Relaxed point defects in Ti3NbN4 (Pm-3m)

Each is one defect in a periodic cell, named by the atoms that it adds and removes. Nearby atoms may have rearranged, and its site needn't be the most stable one. Unless it was free, the lattice is the bulk crystal's, which may come from another functional.

One Ti vacancy (N36Nb9Ti26), relaxed in r2SCAN:
71
Lattice="0 -4.2852 -8.5703 -8.5703 0 4.2852 -4.2852 8.5703 0" pbc="T T T"
Ti -4.363 -2.147 -6.418
N -2.223 -2.149 -6.429
Ti -2.104 -0.081 -6.431
N -4.282 -0.038 -6.42
N -6.43 2.149 -6.418
Ti -4.287 2.08 -6.427
N -4.286 4.23 -6.425
Ti -6.388 4.356 -6.429
N -8.576 -2.143 -4.338
N -4.285 -2.143 -4.285
Ti -2.099 -2.142 -4.347
N -6.425 -0.004 -4.289
Nb -4.278 0.014 -4.269
N -2.141 -0.001 -4.291
Ti -10.705 2.144 -4.257
N -8.569 2.119 -4.275
Ti -6.428 2.143 -4.285
Ti -2.15 2.141 -4.313
N -4.286 2.166 -4.295
N -10.714 4.286 -4.28
Nb -8.578 4.272 -4.302
N -6.431 4.289 -4.281
Nb -4.285 4.345 -4.337
Nb -8.567 -4.231 -4.235
Ti -6.471 -2.143 -4.223
Nb -8.571 -0.06 -4.233
N -4.279 6.428 -4.232
N -6.426 2.136 -2.152
Ti -4.278 2.129 -2.164
N -8.573 4.324 -2.151
N -4.278 4.283 -2.159
Ti -8.492 6.433 -2.152
N -6.347 -2.136 -2.142
Ti -6.467 -0.071 -2.142
N -4.292 -0.003 -2.135
Ti -2.138 0.004 -2.146
N -8.569 0.055 -2.145
N -10.713 2.143 -2.143
N -2.141 2.141 -2.144
Ti -8.569 2.205 -2.144
Ti -6.415 4.303 -2.122
Ti -10.751 4.366 -2.14
N -6.39 6.44 -2.146
Ti -4.287 6.434 -2.078
Nb -8.573 -0.054 -0.05
Ti -10.75 6.425 -0.063
N -6.43 0.002 -0.001
Nb -4.285 0 0
N -2.14 -0.002 0.001
N -8.578 2.126 -0.038
N -4.277 2.145 -0.003
Ti -6.431 2.16 -0.021
N -10.708 4.284 -0.002
Nb -8.557 4.277 0.005
N -6.428 4.285 0
Nb -4.299 4.293 -0.005
N -2.148 4.286 0.002
N -8.578 6.426 0.003
Ti -6.424 6.411 0.021
N -4.278 6.445 0.038
Ti -2.106 2.145 0.063
N -8.57 0 2.143
Ti -6.432 -0.004 2.146
N -4.278 0.003 2.135
Ti -8.568 2.136 2.078
N -6.466 2.13 2.146
Ti -10.713 4.285 2.143
Ti -6.44 4.267 2.122
N -10.715 6.429 2.144
N -8.577 4.287 2.159
Ti -8.578 6.441 2.164

One Nb vacancy (N36Nb8Ti27), relaxed in r2SCAN:
71
Lattice="0 -4.2852 -8.5703 -8.5703 0 4.2852 -4.2852 8.5703 0" pbc="T T T"
Ti -4.29 2.233 -6.494
Ti -6.357 4.284 -6.502
Ti -4.287 -2.145 -6.422
N -2.142 -2.144 -6.429
N -4.289 0.016 -6.434
Ti -2.149 0.002 -6.43
N -6.428 2.145 -6.43
N -4.278 4.287 -6.399
Ti -6.518 -2.209 -4.28
N -8.572 -2.114 -4.292
N -4.301 -2.149 -4.282
Ti -2.14 -2.136 -4.283
N 0 -2.143 -4.285
N -6.423 -0.014 -4.286
Nb -4.262 -0.023 -4.308
N -2.137 0.003 -4.27
Nb -8.574 0.077 -4.301
Ti -6.438 2.143 -4.27
N -4.284 2.138 -4.299
Ti -2.143 2.143 -4.285
Ti -10.787 2.214 -4.284
N -8.588 2.2 -4.295
N -10.685 4.292 -4.287
Nb -8.493 4.301 -4.289
N -6.37 4.295 -4.303
Nb -4.27 4.289 -4.208
Ti -8.569 -2.217 -2.214
N -8.58 -0.018 -2.2
Ti -10.779 4.28 -2.233
Ti -6.427 4.27 -2.153
N -6.43 -2.145 -2.143
Ti -4.285 -2.143 -2.143
Ti -6.428 0.015 -2.132
N -4.272 -0.001 -2.148
Ti -2.076 0.005 -2.052
N -10.716 2.143 -2.145
Ti -8.556 2.132 -2.143
N -6.428 2.143 -2.143
N -2.14 2.143 -2.14
Ti -4.3 2.153 -2.142
N -8.584 4.286 -2.138
N -4.275 4.303 -2.085
N -6.425 6.43 -2.143
Ti -4.287 6.502 -2.071
Nb -8.586 -0.004 -0.077
N -6.485 -0.01 0.018
Nb -4.362 -0.016 0.004
N -2.171 -0.007 0.002
N -8.571 2.148 0.014
Ti -6.417 2.142 -0.015
N -4.268 2.085 0.01
Ti -2.068 2.071 -0.002
Nb -4.281 4.208 0.016
N -10.719 4.282 -0.016
Nb -8.593 4.308 0.023
N -6.433 4.299 0.001
N -2.143 4.285 0
Ti -10.715 6.422 -0.002
N -8.555 6.434 -0.003
N -4.283 6.399 0.007
Ti -6.337 6.494 -0.005
N -8.577 -0.002 2.114
N -4.285 0 2.143
N -6.428 2.14 2.145
Ti -10.707 4.283 2.145
N -8.567 4.27 2.149
Ti -6.428 4.285 2.143
N -10.714 6.429 2.144
Ti -8.569 6.43 2.136
Ti -6.499 0.002 2.217
Ti -8.566 2.052 2.209
